Relaxed surfaces of LaPdCuGa2 (P4/nmm)

Miller indices refer to the conventional cell with roughly a = 4.4 Å, c = 10.0 Å. A slab's termination, or an adsorbate's site, needn't be the most stable one. Unless it was free, the lattice is the bulk crystal's, which may come from another functional.

A (001) slab with Cu2Ga2La2 beyond the crystal's formula (Cu4Ga6La4Pd2), relaxed in r2SCAN:
16
Lattice="4.3598 0 0 0 4.3598 0 0 0 30.5723" pbc="T T F"
La 1.09 1.09 8.161
Ga 3.27 3.27 8.985
Cu 3.27 1.09 10.246
Cu 1.09 3.27 10.246
Ga 1.09 1.09 11.5
La 3.27 3.27 12.668
Pd 1.09 1.09 13.999
Ga 3.27 1.09 15.286
Ga 1.09 3.27 15.286
Pd 3.27 3.27 16.573
La 1.09 1.09 17.904
Ga 3.27 3.27 19.072
Cu 3.27 1.09 20.326
Cu 1.09 3.27 20.326
Ga 1.09 1.09 21.587
La 3.27 3.27 22.411

A (001) slab with Cu3La3Pd beyond the crystal's formula (Cu8Ga10La8Pd6), relaxed in r2SCAN:
32
Lattice="4.3598 0 0 0 8.7195 0 0 0 33.0681" pbc="T T F"
La 1.09 3.142 9.476
La 1.09 7.765 9.483
Ga 3.27 5.452 10.104
Pd 3.27 1.092 10.2
Cu 1.09 5.452 11.442
Cu 3.27 3.408 11.544
Cu 3.27 7.494 11.551
Cu 1.09 1.091 11.7
Ga 1.09 3.312 12.75
Ga 1.09 7.591 12.76
La 3.27 1.095 13.93
La 3.27 5.447 13.94
Pd 1.09 3.267 15.24
Pd 1.09 7.625 15.251
Ga 1.09 1.093 16.531
Ga 3.27 3.267 16.537
Ga 1.09 5.44 16.536
Ga 3.27 7.639 16.532
Pd 3.27 1.092 17.828
Pd 3.27 5.454 17.817
La 1.09 3.265 19.138
La 1.09 7.632 19.128
Ga 3.27 1.048 20.318
Ga 3.27 5.489 20.308
Cu 3.27 3.269 21.368
Cu 1.09 0.952 21.524
Cu 1.09 5.585 21.517
Cu 3.27 7.627 21.626
Pd 1.09 3.267 22.868
Ga 1.09 7.627 22.964
La 3.27 1.217 23.593
La 3.27 5.314 23.585

A (001) slab with Cu3La3Pd beyond the crystal's formula (Cu8Ga10La8Pd6), relaxed in r2SCAN:
32
Lattice="6.1656 0 0 0 6.1656 0 0 0 33.0681" pbc="T T F"
La 1.541 0 9.462
La 4.624 3.083 9.476
Pd 4.624 0 9.682
Ga 1.541 3.083 10.504
Cu 3.301 1.34 11.546
Cu 5.948 1.34 11.546
Cu 3.301 4.826 11.546
Cu 5.948 4.826 11.546
Ga 1.541 0 12.689
Ga 4.624 3.083 12.769
La 1.541 3.083 13.859
La 4.624 0 14.054
Pd 1.541 0 15.158
Pd 4.624 3.083 15.288
Ga 0.072 1.541 16.534
Ga 3.011 1.541 16.534
Ga 0.072 4.624 16.534
Ga 3.011 4.624 16.534
Pd 4.624 0 17.78
Pd 1.541 3.083 17.91
La 4.624 3.083 19.014
La 1.541 0 19.209
Ga 4.624 0 20.299
Ga 1.541 3.083 20.379
Cu 3.301 1.743 21.522
Cu 5.948 1.743 21.522
Cu 3.301 4.423 21.522
Cu 5.948 4.423 21.522
Ga 1.541 0 22.564
Pd 4.624 3.083 23.386
La 4.624 0 23.592
La 1.541 3.083 23.606

A (001) slab with Ga2La2Pd2 beyond the crystal's formula (Cu2Ga6La4Pd4), relaxed in r2SCAN:
16
Lattice="4.3598 0 0 0 4.3598 0 0 0 30.8038" pbc="T T F"
La 3.27 3.27 8.116
Pd 1.09 1.09 8.988
Ga 3.27 1.09 10.41
Ga 1.09 3.27 10.41
Pd 3.27 3.27 11.718
La 1.09 1.09 12.962
Ga 3.27 3.27 14.228
Cu 3.27 1.09 15.402
Cu 1.09 3.27 15.402
Ga 1.09 1.09 16.576
La 3.27 3.27 17.842
Pd 1.09 1.09 19.086
Ga 3.27 1.09 20.394
Ga 1.09 3.27 20.394
Pd 3.27 3.27 21.816
La 1.09 1.09 22.688

A (001) slab with Ga6La4Pd2 beyond the crystal's formula (Cu4Ga14La8Pd6), relaxed in r2SCAN:
32
Lattice="4.3598 0 0 0 8.7195 0 0 0 33.3352" pbc="T T F"
La 3.27 1.004 9.405
La 3.27 5.509 9.412
Ga 1.09 3.254 9.929
Pd 1.09 7.612 10.353
Ga 3.27 3.253 11.6
Ga 1.09 1.116 11.66
Ga 1.09 5.393 11.668
Ga 3.27 7.614 11.75
Pd 3.27 1.12 12.964
Pd 3.27 5.386 12.971
La 1.09 3.254 14.224
La 1.09 7.62 14.238
Ga 3.27 1.058 15.485
Ga 3.27 5.43 15.496
Cu 1.09 1.128 16.669
Cu 3.27 3.232 16.666
Cu 1.09 5.477 16.666
Cu 3.27 7.602 16.669
Ga 1.09 7.649 17.839
Ga 1.09 3.302 17.85
La 3.27 1.106 19.111
La 3.27 5.459 19.097
Pd 1.09 3.24 20.371
Pd 1.09 7.694 20.364
Ga 1.09 5.465 21.585
Ga 1.09 1.107 21.735
Ga 3.27 3.244 21.675
Ga 3.27 7.686 21.667
Pd 3.27 5.467 22.982
Ga 3.27 1.105 23.406
La 1.09 3.356 23.93
La 1.09 7.57 23.923

A (001) slab with Ga8La4Pd2 beyond the crystal's formula (Cu4Ga16La8Pd6), relaxed in r2SCAN:
34
Lattice="6.1656 0 0 0 6.1656 0 0 0 33.3352" pbc="T T F"
Ga 1.541 0 8.324
La 4.624 0 9.204
La 1.541 3.083 9.241
Ga 4.624 3.083 9.78
Pd 1.541 0 10.75
Ga 3.247 1.678 11.622
Ga 6.002 1.678 11.622
Ga 3.247 4.488 11.622
Ga 6.002 4.488 11.622
Pd 1.541 3.083 12.859
Pd 4.624 0 12.963
La 1.541 0 14.136
La 4.624 3.083 14.38
Ga 1.541 3.083 15.379
Ga 4.624 0 15.509
Cu 0.096 1.541 16.668
Cu 2.987 1.541 16.668
Cu 0.096 4.624 16.668
Cu 2.987 4.624 16.668
Ga 4.624 3.083 17.827
Ga 1.541 0 17.956
La 4.624 0 18.955
La 1.541 3.083 19.199
Pd 4.624 3.083 20.372
Pd 1.541 0 20.476
Ga 3.247 1.405 21.714
Ga 6.002 1.405 21.714
Ga 3.247 4.761 21.714
Ga 6.002 4.761 21.714
Pd 1.541 3.083 22.585
Ga 4.624 0 23.555
La 1.541 0 24.095
La 4.624 3.083 24.131
Ga 1.541 3.083 25.011
